Relaxed structures from a DFT study of the reaction Zr-O + HF → Zr-F + H-O of one molecule with one Zr-O bond in amorphous Zr2Al2O7

They can include metastable forms, forms that only their symmetry keeps from distorting, and reference structures, such as a clean host or a free molecule. Many lattices were held, and may come from another functional. Learned potentials proposed many of the starting structures, and made any amorphous part.

A cell of the film after the reaction (20 Al, 1 F, 1 H, 70 O and 20 Zr atoms), relaxed in r2SCAN+rVV10:
112
Lattice="10.7148 -0.112 -0.1172 -0.1106 10.9551 0.1812 -0.1167 0.1838 10.5795" pbc="T T T"
O 4.92 0.806 0.146
O 9.429 2.411 0.074
O 7.782 10.595 0.205
O 8.89 7.392 0.252
Zr 9.853 0.317 0.38
O 1.347 7.552 0.549
O 7.009 5.432 0.639
O 9.522 5.019 0.856
Zr 3.021 0.32 0.988
O 3.584 9.026 1.016
O 2.724 5.192 1.274
H 9.562 8.492 1.275
O 0.833 3.201 1.375
Al 5.409 5.089 1.367
O 7.551 2.989 1.589
O 4.74 6.666 1.633
O 0.916 10.92 1.595
Al 8.374 6.243 1.671
Zr 5.511 8.524 1.835
O 9.613 9.321 1.854
Zr 9.599 3.289 2.139
Zr 2.741 7.08 2.161
O 9.721 1.121 2.266
O 3.229 2.263 2.344
O 7.303 7.542 2.51
F 9.749 6.983 2.623
Zr 2.137 3.924 2.807
Al 0.518 9.7 2.771
O 5.272 4.236 2.88
O 6.458 9.902 2.92
O 8.139 4.986 3.132
O 3.133 10.843 3.21
O 1.745 8.606 3.287
O 5.67 1.424 3.55
Zr 6.763 3.174 3.475
O 0.178 4.36 3.543
O 4.238 8.088 3.63
Zr 8.34 8.917 3.624
Al 3.881 1.402 3.741
O 2.409 5.856 3.788
Al 9.535 0.883 4
O 8.963 2.614 4.08
O 10.433 10.103 4.152
Al 3.078 9.411 4.263
Al 6.2 10.852 4.433
O 8.047 10.871 4.548
Al 8.215 5.888 4.617
O 1.889 2.916 4.711
O 8.979 7.461 4.915
O 4.609 10.037 5.074
O 6.524 6.102 5.173
O 7.001 8.883 5.25
Zr -0.008 3.573 5.384
O 10.553 1.131 5.498
O 3.772 1.5 5.509
Zr 5.311 7.781 5.468
O 6.833 3.392 5.584
Al 2.313 6.035 5.58
O 9.347 5.186 5.798
O 2.08 9.799 5.846
O 3.842 4.819 5.875
Al 0.399 10.471 5.94
O 6.401 0.596 5.999
O 1.029 7.298 6.142
O 3.401 7.437 6.136
O 1.336 4.733 6.345
Al 10.036 7.28 6.324
Zr 2.869 3.116 6.619
Zr 5.698 4.811 6.651
O 9.852 9.152 6.724
Zr 7.515 9.915 6.993
Zr 4.374 10.952 7.017
O 9.28 2.971 7.062
Al 2.203 8.38 7.07
O 5.509 9.123 7.086
Zr 7.185 2.16 7.256
Al 10.258 1.436 7.397
O 8.649 0.605 7.502
O 5.171 2.941 7.479
Al 9.048 4.822 7.525
O 5.539 6.606 7.531
O 1.109 2.535 7.681
O 0.661 10.969 7.723
O 9.607 6.604 7.923
O 3.357 1.313 8.008
O 7.347 4.459 8.051
O 6.061 0.225 8.323
O 3.431 9.224 8.268
O 7.502 8.62 8.458
Al -0.12 9.578 8.483
O 3.2 4.172 8.558
O 1.105 8.32 8.616
Al 1.782 0.982 8.798
Zr 5.189 8.069 8.8
O 9.633 4.517 9.16
O 0.02 1.36 9.407
Zr 4.367 2.724 9.43
O 6.718 2.385 9.497
O 3.499 7.112 9.643
O 1.241 5.309 9.747
O 9.656 9.707 9.759
Zr 10.443 6.54 9.896
Al 6.384 0.678 10.002
Zr 0.501 3.384 9.972
Al 3.042 5.391 9.98
Al 2.402 8.726 9.991
O 2.022 10.52 10.01
Al 7.966 9.017 10.11
O 2.384 2.139 10.191
Zr 7.811 4.054 10.227
O 4.614 4.435 10.539
O 6.147 8.71 10.528

A cell of the film after the reaction (20 Al, 1 F, 1 H, 70 O and 20 Zr atoms), relaxed in r2SCAN+rVV10:
112
Lattice="10.6867 0.0143 -0.0203 0.0135 10.9245 -0.0034 -0.0197 -0.003 10.4677" pbc="T T T"
O 8.633 0.439 0.119
Al 3.979 2.652 0.074
O 5.75 2.545 0.151
O 8.077 3.787 0.309
Zr 2.824 7.725 0.329
O 5.906 10.396 0.259
O 0.437 0.914 0.648
O 9.576 6.049 0.814
O 1.89 5.674 0.871
Al 9.675 4.189 1.139
O 2.89 2.99 1.442
Zr 5.51 6.428 1.419
O 5.078 4.5 1.461
O 2.013 10.01 1.573
O 4.473 8.232 1.739
O 7.716 9.624 1.732
Zr 6.9 3.032 1.901
Zr 8.831 7.822 1.893
O 10.131 9.481 1.963
Al 6.212 10.523 2.038
Zr 9.196 0.454 2.095
Zr 2.063 1.215 2.141
O 9.071 2.737 2.231
O 7.115 1.087 2.287
O 7.29 6.442 2.304
O 2.088 7.585 2.324
O 0.065 4.476 2.607
Al 1.148 5.965 2.607
Al 0.943 8.903 2.601
O 3.852 0.313 2.866
Zr 3.777 4.091 3.072
O 0.258 1.366 3.197
O 10.526 7.246 3.244
O 5.305 2.626 3.265
O 4.661 6.027 3.375
Zr 3.691 9.208 3.377
Al 10.336 3.056 3.627
O 5.83 9.762 3.575
O 7.202 4.301 3.666
O 2.637 2.405 3.857
O 8.069 7.945 3.942
O 2.21 5.305 3.954
Al 7.371 6.084 4.095
O 1.59 9.419 4.118
O 8.677 10.622 4.121
Zr 4.163 1.388 4.705
Al 7.28 9.508 4.682
Al 6.303 3.267 4.831
O 9.106 2.439 4.916
Al 4.482 6.527 5.068
O 4.05 8.214 5.081
O 4.604 3.827 5.189
Zr 9.779 7.65 5.224
Al 9.487 0.739 5.286
O 0.39 3.842 5.262
O 3.383 10.583 5.414
O 6.128 1.571 5.473
O 8.703 5.883 5.471
O 6.218 6.394 5.471
Al 1.702 5.196 5.693
O 0.566 0.638 5.765
Al 1.554 10.016 5.766
O 0.689 6.593 6.092
O 6.082 9.874 6.105
O 8.18 8.702 6.217
O 7.151 3.91 6.255
Zr 9.228 3.964 6.328
O 10.675 9.181 6.294
O 3.476 5.844 6.373
O 3.26 2.011 6.533
O 8.619 0.328 6.734
Al 4.185 9.467 6.651
Zr 1.287 2.18 6.875
Al 6.95 5.608 6.914
Zr 4.013 3.799 7.213
O 2.366 9.191 7.182
Zr 6.588 0.833 7.344
O 1.909 4.171 7.252
Al 6.693 8.686 7.326
Al 9.239 9.713 7.54
O 4.973 8.102 7.591
O 10.146 2.822 7.65
Zr 0.988 7.73 7.908
O 5.477 2.537 7.968
O 5.471 5.227 7.968
O 7.204 7.109 8.046
O 4.853 10.79 8.006
O 8.273 4.916 8.095
O 9.663 7.993 8.137
Al 4.279 6.637 8.298
O 7.477 9.858 8.483
O 7.873 2.005 8.611
O 1.328 1.383 8.669
O 0.142 5.857 8.735
O 2.557 6.604 8.785
H 6.638 6.896 8.823
O 10.329 10.556 8.754
Zr 6.806 3.599 9.144
O 3.395 3.773 9.306
Zr 8.986 6.496 9.349
Zr 9.899 1.625 9.386
Zr 1.537 4.692 9.614
Al 4.486 10.668 9.717
O 3.311 9.403 9.768
O 1.025 8.448 9.915
Zr 1.473 10.501 9.9
O 4.574 6.819 10.086
F 6.882 5.842 10.175
O 0.029 3.498 10.321
Al 7.623 9.871 10.308
O 3.367 0.961 10.412
O 8.248 8.156 10.386

A cell of the film after the reaction (20 Al, 1 F, 1 H, 70 O and 20 Zr atoms), relaxed in r2SCAN+rVV10:
112
Lattice="10.6867 0.0143 -0.0203 0.0135 10.9245 -0.0034 -0.0197 -0.003 10.4677" pbc="T T T"
O 8.087 8.167 0
Al 3.897 2.657 0.06
O 8.615 0.427 0.196
O 5.663 2.574 0.188
O 5.852 10.457 0.329
O 7.679 4.344 0.422
Zr 2.79 7.713 0.408
O 0.506 1.013 0.594
O 9.538 6.249 0.843
O 1.794 5.655 0.893
Al 9.412 4.424 1.174
O 2.819 2.982 1.44
O 4.989 4.56 1.559
Zr 5.429 6.499 1.716
O 1.971 10.071 1.659
O 7.624 9.687 1.821
Zr 6.743 3.128 1.941
O 4.385 8.293 1.877
Zr 8.768 7.924 1.963
O 10.08 9.578 2.035
O 8.897 2.832 2.09
Al 6.096 10.607 2.127
Zr 9.059 0.521 2.19
Zr 1.984 1.235 2.186
O 7.028 1.156 2.329
O 1.965 7.612 2.332
O 7.268 6.485 2.403
O 10.483 4.636 2.646
Al 1.012 6.009 2.594
Al 0.889 8.974 2.703
O 3.886 0.366 2.868
O 0.128 1.496 3.143
Zr 3.669 4.095 3.117
O 5.246 2.663 3.308
O 10.47 7.363 3.32
O 4.515 6.036 3.487
Zr 3.642 9.302 3.483
Al 10.185 3.148 3.614
O 7.145 4.352 3.731
O 5.798 9.851 3.685
O 2.593 2.394 3.883
O 2.047 5.255 3.891
O 8.024 7.995 4.04
Al 7.409 6.109 4.206
O 1.592 9.502 4.224
O 8.614 10.694 4.181
Zr 4.165 1.434 4.745
Al 7.257 9.554 4.765
O 8.97 2.53 4.886
Al 6.306 3.304 4.919
O 4.166 8.23 5.1
O 4.605 3.824 5.237
Al 4.48 6.533 5.167
Al 9.409 0.849 5.324
O 0.334 3.802 5.289
Zr 9.784 7.735 5.294
O 6.126 1.584 5.522
O 8.741 5.913 5.502
O 6.207 6.371 5.543
O 3.442 10.608 5.499
O 0.485 0.726 5.7
Al 1.62 5.177 5.663
Al 1.61 10.101 5.965
O 0.626 6.586 6.121
O 3.334 5.771 6.25
O 6.114 9.842 6.217
O 8.27 8.809 6.288
O 7.142 3.954 6.358
Zr 9.208 4 6.407
O 0.06 9.239 6.442
O 3.205 2.131 6.518
Al 4.267 9.349 6.632
O 8.564 0.412 6.779
Zr 1.238 2.146 6.921
Al 6.956 5.681 7.043
O 2.51 8.845 7.036
Zr 3.911 3.91 7.242
O 1.797 4.186 7.282
Zr 6.549 0.835 7.398
Al 6.8 8.642 7.45
O 10.044 2.677 7.63
Al 9.306 9.835 7.591
O 5.059 8.092 7.694
O 2.004 0.264 7.792
H 2.983 0.371 7.759
Zr 1.096 7.672 7.908
O 5.408 2.559 7.965
O 7.352 7.09 8.043
O 4.785 10.809 8.036
O 5.452 5.262 8.069
O 8.285 4.878 8.221
O 9.768 8.172 8.297
Al 4.479 6.718 8.603
O 7.492 9.924 8.56
O 10.4 10.87 8.73
O 7.789 2.019 8.788
O 0.165 5.904 8.763
O 2.692 6.611 8.891
F 1.321 2.353 9.061
Zr 6.7 3.609 9.143
O 3.398 3.863 9.345
Zr 8.965 6.646 9.309
Zr 9.774 1.749 9.555
Zr 1.435 4.621 9.643
O 3.333 9.367 9.844
Al 4.464 10.658 9.755
O 1.055 8.508 9.944
Zr 1.482 10.51 9.907
O 3.299 0.966 10.332
O 10.377 3.686 10.341
O 4.721 6.834 10.325
Al 7.538 9.897 10.388

A cell of the film with the gas or its products, at a minimum along the reaction's path (20 Al, 1 F, 1 H, 70 O and 20 Zr atoms), relaxed in r2SCAN+rVV10:
112
Lattice="10.9056 -0.0565 -0.1702 -0.058 10.5838 0.0321 -0.1712 0.032 10.5591" pbc="T T T"
Al 7.52 7.206 0.001
Zr 4.1 6.899 0.243
Al 2.347 9.352 0.218
O 3.506 4.824 0.256
Zr 9.953 5.354 0.302
O 6.066 6.243 0.267
O 6.407 3.633 0.68
O 0.697 4.027 0.711
O 4.12 8.925 0.845
O 9.278 10.037 1.026
Zr 7.246 10.221 1.008
O 8.924 6.926 1.113
O 8.341 1.715 1.323
Zr 4.715 2.445 1.347
O 2.323 6.885 1.345
Zr 10.44 2.507 1.42
O 6.909 8.33 1.529
Al 6.142 5.122 1.726
Zr 2.076 4.913 1.884
O 3.676 0.834 2.015
O 2.038 9.431 2.051
O 6.224 1.25 2.207
O 9.199 3.977 2.248
O 4.643 5.966 2.282
O 0.397 0.819 2.379
O 3.234 3.272 2.474
O 0.248 5.943 2.509
Al 3.807 9.621 2.577
Zr 8.415 7.798 2.848
Al 9.801 10.414 2.804
H 5.819 0.695 2.903
Zr 1.249 7.795 2.884
O 5.748 3.644 3.033
O 7.073 6.006 2.979
O 10.384 8.71 3.027
F 5.516 9.809 3.087
O 8.071 9.93 3.148
O 0.776 3.296 3.181
Zr 7.65 2.518 3.273
Zr 2.123 1.414 3.407
Al 5.353 7.023 3.573
O 3.91 8.123 3.703
O 9.453 1.491 3.769
Zr 10.313 4.582 3.933
O 2.618 5.568 3.884
Zr 4.128 4.164 4.329
O 9.285 6.54 4.264
O 3.181 10.486 4.331
O 6.812 7.877 4.416
O 8.316 4.025 4.63
O 6.661 1.24 4.702
O 3.204 2.429 4.822
O 1.539 7.987 4.892
O 5.343 5.816 4.977
Zr 7.062 9.827 5.09
O 0.951 0.821 5.242
Zr 7.519 5.833 5.198
Al 10.363 1.682 5.301
Al 3.433 8.966 5.319
O 0.54 5.784 5.428
Al 2.291 6.391 5.46
O 9.211 9.263 5.516
Zr 4.682 1.27 5.723
O -0.016 3.399 5.769
O 5.088 9.78 5.758
O 5.314 3.309 5.862
Zr 10.465 7.634 5.892
O 3.617 7.391 6.303
O 2.925 4.942 6.382
O 9.304 1.185 6.606
O 8.959 6.439 6.679
Al 1.758 0.459 6.805
O 2.397 9.421 6.878
O 7.06 4.725 7.019
Zr 4.939 5.738 7.135
O 7.39 9.735 7.129
Zr 0.873 4.668 7.217
O 3.282 1.242 7.296
O 6.299 7.172 7.283
Al 9.139 10.021 7.278
O 5.712 1.4 7.517
Al 6.237 3.128 7.471
O 0.989 6.787 7.521
O 10.41 8.759 7.682
O 0.71 1.349 7.933
O 9.929 4.223 7.924
Al 8.486 5.312 7.947
Al 3.269 8.169 7.941
Al 6.387 8.704 8.102
O 4.945 4.044 8.388
Zr 9.657 2.182 8.452
O 4.7 9.232 8.457
O 7.592 2.713 8.592
O 1.862 3.574 8.688
O 3.972 6.547 8.712
O 9.178 0.207 8.928
Zr 4.516 0.608 8.941
Al 0.552 7.859 9.048
Al 3.474 3.992 9.315
Al 1.734 1.788 9.363
O 8.177 5.921 9.525
O 2.335 8.131 9.456
O 2.549 0.212 9.707
O 7.138 8.771 9.694
O 0.011 6.451 9.916
O 3.573 2.346 10.042
O 6.067 1.085 10.276
O 0.141 1.549 10.35
O 9.133 3.328 10.296
Al 10.204 10.386 10.266
Al 7.408 2.64 10.402
O 0.397 9.147 10.392

A cell of the film with the gas or its products, at a minimum along the reaction's path (20 Al, 1 F, 1 H, 70 O and 20 Zr atoms), relaxed in r2SCAN+rVV10:
112
Lattice="10.7148 -0.112 -0.1172 -0.1106 10.9551 0.1812 -0.1167 0.1838 10.5795" pbc="T T T"
O 4.812 0.551 0.124
O 9.581 2.426 0.162
O 8.817 7.278 0.229
O 7.78 10.615 0.173
Zr 9.884 0.267 0.381
O 6.924 5.245 0.518
O 1.338 7.648 0.596
O 9.538 5.014 0.73
Zr 3.009 0.313 1.051
O 3.583 8.959 1.057
O 2.634 5.308 1.248
O 0.911 3.301 1.341
Al 5.346 5.016 1.283
Al 8.18 6.109 1.461
O 4.763 6.608 1.647
O 0.898 10.838 1.552
O 7.688 2.939 1.668
Zr 5.506 8.457 1.789
O 9.516 9.348 1.866
Zr 9.693 3.319 2.148
O 3.26 2.246 2.207
Zr 2.769 7.112 2.195
O 9.839 1.169 2.252
O 7.363 7.47 2.432
Zr 2.237 3.952 2.726
Al 0.426 9.63 2.713
O 5.28 4.18 2.807
O 6.363 9.833 2.932
O 8.291 5.042 3.031
O 1.704 8.594 3.282
O 3.014 10.911 3.326
Zr 6.762 3.114 3.423
Zr 8.33 8.999 3.475
O 5.534 1.477 3.559
O 0.323 4.31 3.594
O 4.212 8.073 3.615
Al 3.645 1.541 3.832
O 2.505 5.835 3.795
Al 9.558 0.847 3.948
O 9.054 2.618 4.1
O 10.399 10.064 4.127
Al 3.062 9.409 4.259
Al 6.098 10.903 4.349
O 7.968 10.922 4.369
Al 8.224 5.973 4.502
O 9.292 7.41 4.463
O 2.184 2.755 4.565
O 6.531 6.06 5.064
O 4.641 9.946 5.077
O 7.201 8.643 5.275
Zr 0.155 3.385 5.357
Zr 5.342 7.783 5.433
O -0.032 1.168 5.503
O 6.848 3.347 5.532
O 3.874 1.418 5.616
Al 2.405 5.972 5.579
O 2.095 9.707 5.841
O 6.425 0.455 5.934
O 3.904 4.774 5.918
O 9.216 5.448 5.941
Al 0.426 10.373 5.872
Al 10.081 7.194 6.135
O 1.415 4.619 6.229
O 1.097 7.183 6.17
O 3.463 7.383 6.157
Zr 5.781 4.786 6.63
O 9.88 9.024 6.599
Zr 2.969 3.053 6.669
O 9.34 2.794 6.819
Zr 7.593 9.74 6.921
Zr 7.181 1.974 7.039
Al 2.248 8.313 7.08
O 5.574 9.111 7.092
Zr 4.402 10.897 7.074
O 8.749 0.412 7.18
Al 10.316 1.26 7.313
O 5.61 6.619 7.446
O 1.121 2.423 7.494
O 5.252 2.971 7.563
H 9.5 3.316 7.686
Al 8.877 5.313 7.675
O 0.659 10.839 7.686
O 9.671 6.843 8.02
O 3.365 1.28 8.052
O 7.313 4.631 8.128
O 6.08 0.437 8.313
O 3.491 9.213 8.255
Al -0.157 9.424 8.394
O 7.522 8.601 8.504
O 3.036 4.098 8.566
O 1.178 8.293 8.625
Al 1.77 0.89 8.792
O 9.655 4.225 8.811
Zr 5.236 8.017 8.776
F 8.115 2.074 8.854
O -0.008 1.336 9.312
Zr 4.286 2.691 9.519
O 3.493 7.117 9.616
O 1.134 5.373 9.739
O 9.701 9.592 9.727
Zr 0.562 3.385 9.937
Al 2.94 5.428 9.936
Zr 10.5 6.746 10.012
Al 2.445 8.745 9.992
O 2.046 10.487 10.022
Al 6.346 0.743 10.052
O 6.24 2.556 10.123
O 2.301 2.075 10.199
Zr 7.85 3.815 10.161
Al 8.013 9.002 10.18
O 4.379 4.475 10.526
O 6.155 8.679 10.511

A cell of the film after the reaction (20 Al, 1 F, 1 H, 70 O and 20 Zr atoms), relaxed in r2SCAN+rVV10:
112
Lattice="10.7148 -0.112 -0.1172 -0.1106 10.9551 0.1812 -0.1167 0.1838 10.5795" pbc="T T T"
O 4.828 0.606 0.191
O 9.573 2.439 0.213
O 8.826 7.277 0.169
O 7.767 10.618 0.233
Zr 9.869 0.287 0.411
O 6.94 5.261 0.496
O 1.32 7.555 0.535
O 9.55 5.041 0.813
Zr 2.988 0.292 1.056
O 3.559 8.962 1.058
O 2.688 5.292 1.229
O 0.914 3.295 1.349
Al 5.371 5.037 1.297
Al 8.191 6.148 1.445
O 4.771 6.626 1.641
O 0.882 10.86 1.578
O 7.641 2.928 1.657
Zr 5.499 8.476 1.803
O 9.513 9.364 1.892
O 3.261 2.238 2.216
Zr 9.678 3.346 2.157
Zr 2.739 7.125 2.152
O 9.828 1.199 2.297
O 7.371 7.507 2.418
Zr 2.273 3.962 2.69
O 5.273 4.198 2.823
Al 0.409 9.658 2.751
O 8.245 5.05 3.008
O 6.342 9.857 2.965
O 1.686 8.6 3.278
O 2.997 10.909 3.33
Zr 6.745 3.116 3.435
O 0.347 4.37 3.541
Zr 8.312 9.049 3.491
O 5.512 1.489 3.584
O 4.202 8.086 3.617
Al 3.641 1.534 3.834
O 2.516 5.853 3.77
Al 9.552 0.892 3.995
O 9.058 2.677 4.136
O 8.06 0.022 4.217
O 10.387 10.109 4.166
Al 3.042 9.408 4.26
Al 6.09 10.93 4.402
Al 8.242 5.995 4.462
O 9.251 7.466 4.49
O 2.19 2.813 4.563
O 6.556 6.081 5.066
O 4.618 9.953 5.084
Zr 0.272 3.469 5.284
O 7.174 8.714 5.289
Zr 5.347 7.809 5.427
O -0.016 1.247 5.527
O 3.796 1.397 5.62
O 6.871 3.275 5.571
Al 2.43 6.002 5.552
O 9.315 5.37 5.764
H 8.812 3.007 5.882
O 3.931 4.776 5.885
O 2.085 9.729 5.857
Al 0.412 10.421 5.912
O 6.362 0.497 5.996
O 1.095 7.207 6.118
Al 10.068 7.176 6.149
O 3.479 7.389 6.177
O 1.465 4.664 6.267
Zr 5.81 4.803 6.592
O 9.868 9.047 6.646
Zr 2.991 3.075 6.696
O 9.359 3.051 6.727
Zr 7.584 9.816 6.936
O 8.723 0.546 7.102
Al 2.222 8.311 7.069
O 5.558 9.102 7.097
Zr 4.348 10.866 7.061
Al 10.281 1.386 7.337
Zr 7.028 2.018 7.287
O 5.141 2.973 7.524
Al 9.052 4.906 7.48
O 5.656 6.577 7.503
O 1.103 2.498 7.58
O 0.638 10.908 7.699
O 9.644 6.626 7.88
O 7.378 4.389 7.996
O 3.353 1.269 8.068
O 3.46 9.196 8.258
O 6.069 0.372 8.359
Al -0.152 9.493 8.427
O 7.53 8.658 8.503
O 3.088 4.1 8.576
O 1.125 8.288 8.593
Al 1.757 0.902 8.812
F 8.368 2.095 8.823
Zr 5.236 8.016 8.783
O 9.663 4.394 9.043
O 0.005 1.349 9.36
Zr 4.28 2.682 9.531
O 3.507 7.105 9.61
O 1.208 5.326 9.716
O 9.668 9.687 9.729
O 6.332 2.496 9.878
Zr 0.552 3.373 9.948
Al 2.988 5.413 9.939
Zr 10.429 6.57 9.877
Al 2.392 8.705 9.981
O 2.017 10.468 10.025
Al 6.327 0.693 10.098
O 2.324 2.064 10.221
Zr 7.884 3.838 10.153
Al 8.019 9.016 10.181
O 4.435 4.442 10.544
O 6.142 8.708 10.515

A cell of the film after the reaction (20 Al, 1 F, 1 H, 70 O and 20 Zr atoms), relaxed in r2SCAN+rVV10:
112
Lattice="10.7148 -0.112 -0.1172 -0.1106 10.9551 0.1812 -0.1167 0.1838 10.5795" pbc="T T T"
O 9.4 2.331 0.008
O 4.866 0.768 0.055
O 8.784 7.186 0.147
O 7.777 10.544 0.176
Zr 9.838 0.211 0.394
O 6.886 5.281 0.52
O 1.181 7.721 0.648
O 9.481 4.979 0.843
F 3.573 8.674 0.76
Zr 2.902 0.438 0.943
O 0.818 3.149 1.249
O 2.74 5.183 1.204
Al 5.305 4.987 1.292
O 0.9 10.71 1.421
Al 8.152 6.111 1.498
O 7.517 2.888 1.555
O 4.819 6.615 1.652
Al 0.597 9.02 1.829
Zr 5.661 8.483 1.944
O 9.57 9.183 1.853
Zr 9.578 3.223 2.061
O 9.797 1.101 2.243
O 3.184 2.082 2.185
Zr 2.853 6.974 2.213
O 4.113 10.307 2.415
H 4.855 0.074 2.466
O 7.416 7.468 2.523
Zr 2.154 3.854 2.653
O 5.2 4.13 2.806
O 8.13 4.984 3.017
O 1.839 8.647 3.035
O 6.635 9.898 2.958
Zr 6.686 3.055 3.423
O 5.445 1.385 3.549
O 0.245 4.229 3.463
O 4.216 8.014 3.591
O 2.416 5.787 3.75
Zr 8.555 9.108 3.651
O 2.329 0.231 3.849
Al 3.512 1.594 3.933
Al 9.596 0.862 3.993
O 8.911 2.605 3.996
Al 3.109 9.59 4.018
O 10.317 10.127 4.346
O 8.114 0.059 4.378
Al 6.192 10.893 4.441
O 2.427 2.968 4.479
Al 8.127 5.959 4.46
O 9.22 7.355 4.6
O 4.655 9.983 4.964
O 6.479 6.099 5.138
Zr 10.515 3.525 5.197
O 7.13 8.762 5.269
O 0.079 1.486 5.441
Zr 5.288 7.819 5.384
Al 1.008 10.824 5.389
O 6.762 3.278 5.522
Al 2.355 5.927 5.556
O 3.791 1.407 5.684
O 9.148 5.077 5.673
O 3.84 4.766 5.913
O 2.285 9.651 5.901
O 6.344 0.502 6.008
O 1.043 7.186 6.097
O 1.31 4.586 6.183
O 3.473 7.258 6.181
Al 10.029 7.288 6.22
Zr 2.885 3.061 6.638
Zr 5.703 4.783 6.619
O 9.513 8.91 6.845
O 9.294 2.914 6.994
Al 2.222 8.252 7.014
Zr 7.524 9.777 7.018
Zr 4.318 10.796 7.017
O 5.483 8.984 7.051
Zr 7.133 2.053 7.192
Al 10.287 1.352 7.264
O 8.659 0.555 7.372
Al 8.979 4.734 7.443
O 5.126 2.931 7.474
O 0.634 10.918 7.517
O 1.105 2.471 7.724
O 5.6 6.416 7.749
O 9.592 6.442 7.768
O 3.352 1.216 8.034
O 7.323 4.304 7.991
Al 10.517 9.438 8.196
O 6.025 0.11 8.299
O 3.428 9.082 8.275
O 3.079 4.09 8.522
O 1.032 8.256 8.538
O 7.367 8.566 8.573
Al 1.741 0.873 8.732
Zr 5.206 7.972 8.829
O 9.551 4.465 9.114
O -0.017 1.22 9.361
O 6.687 2.274 9.448
Zr 4.34 2.631 9.38
O 3.393 7.02 9.614
O 1.148 5.298 9.744
O 9.676 9.573 9.706
Zr 0.446 3.299 9.836
Zr 10.297 6.474 9.755
Al 2.344 8.637 9.813
Al 2.966 5.313 9.892
O 2.079 10.437 9.944
Al 6.338 0.565 9.963
O 2.325 2.097 10.128
Zr 7.762 3.909 10.148
Al 8.002 8.949 10.187
O 4.511 4.343 10.48
O 6.094 8.703 10.621

A cell of the film after the gas was taken out (20 Al, 70 O and 20 Zr atoms), relaxed in r2SCAN+rVV10:
110
Lattice="10.7148 -0.112 -0.1172 -0.1106 10.9551 0.1812 -0.1167 0.1838 10.5795" pbc="T T T"
O 9.426 2.398 0.062
O 4.896 0.742 0.16
O 8.805 7.209 0.189
O 7.79 10.579 0.239
Zr 9.866 0.268 0.463
O 6.897 5.3 0.582
O 1.159 7.758 0.733
O 9.494 5.022 0.893
Zr 2.99 0.331 1.054
O 3.57 8.971 1.057
O 0.829 3.256 1.3
O 2.694 5.237 1.253
Al 5.338 4.987 1.385
Al 8.159 6.146 1.548
O 0.894 10.705 1.466
O 7.549 2.919 1.612
O 4.781 6.589 1.754
Zr 5.505 8.456 1.837
O 9.499 9.245 1.84
Al 0.532 9.042 1.924
Zr 9.605 3.305 2.134
O 3.203 2.213 2.181
Zr 2.776 7.05 2.219
O 9.899 1.202 2.279
O 7.381 7.51 2.507
Zr 2.169 3.891 2.72
O 5.272 4.164 2.909
O 6.274 9.808 3.024
O 8.159 5.032 3.079
O 1.613 8.534 3.22
O 2.958 10.914 3.306
Zr 6.727 3.029 3.487
O 5.419 1.474 3.625
O 0.26 4.268 3.56
O 4.099 8.112 3.616
Zr 8.379 9.108 3.572
O 2.467 5.797 3.796
Al 3.563 1.537 3.855
Al 9.535 0.867 3.979
O 7.95 0.174 4.053
O 8.955 2.647 4.071
Al 2.889 9.426 4.224
O 10.138 10.103 4.296
Al 6.048 10.928 4.43
O 2.248 2.785 4.53
Al 8.181 5.944 4.556
O 9.178 7.414 4.636
O 4.542 9.957 5.108
O 6.541 6.178 5.282
Zr 5.311 7.922 5.313
O 7.161 8.884 5.318
Zr -0.077 3.52 5.385
O 10.597 1.183 5.48
O 6.801 3.342 5.592
Al 2.402 5.917 5.589
O 3.719 1.311 5.653
O 9.303 5.144 5.734
O 1.98 9.65 5.834
O 3.86 4.73 5.918
Al 0.321 10.4 5.919
O 6.364 0.511 6.026
O 1.376 4.568 6.227
O 1.098 7.135 6.183
Al 10.072 7.226 6.204
O 3.528 7.305 6.192
Zr 2.914 3.007 6.646
Zr 5.698 4.828 6.693
O 9.853 9.032 6.755
O 9.314 2.951 7.055
Al 2.236 8.26 7.072
O 5.533 8.943 7.09
Zr 7.501 9.831 7.095
Zr 4.361 10.832 7.094
Zr 7.151 2.125 7.232
O 8.638 0.583 7.444
Al 10.262 1.388 7.403
O 5.131 2.93 7.511
Al 9.023 4.78 7.484
O 1.127 2.464 7.703
O 0.627 10.915 7.705
O 9.572 6.546 7.815
O 7.363 4.317 8.025
O 5.545 6.284 8.034
O 3.375 1.245 8.083
O 3.426 9.134 8.246
O 6.06 0.086 8.354
Al -0.104 9.505 8.484
O 3.093 4.1 8.598
O 7.491 8.576 8.573
O 1.106 8.226 8.661
Al 1.761 0.924 8.815
Zr 5.22 7.974 8.863
O 9.588 4.527 9.155
O -0.019 1.304 9.413
O 6.677 2.307 9.499
Zr 4.317 2.667 9.47
O 1.183 5.354 9.762
Zr 10.323 6.515 9.803
O 3.432 7.119 9.769
O 9.686 9.606 9.775
Zr 0.496 3.36 9.917
Al 6.359 0.598 10.018
Al 2.993 5.371 9.972
Al 2.42 8.718 9.994
O 2.066 10.473 9.982
O 2.327 2.08 10.208
Zr 7.79 3.941 10.203
Al 8.027 8.976 10.247
O 4.503 4.373 10.573
O 6.155 8.69 10.583
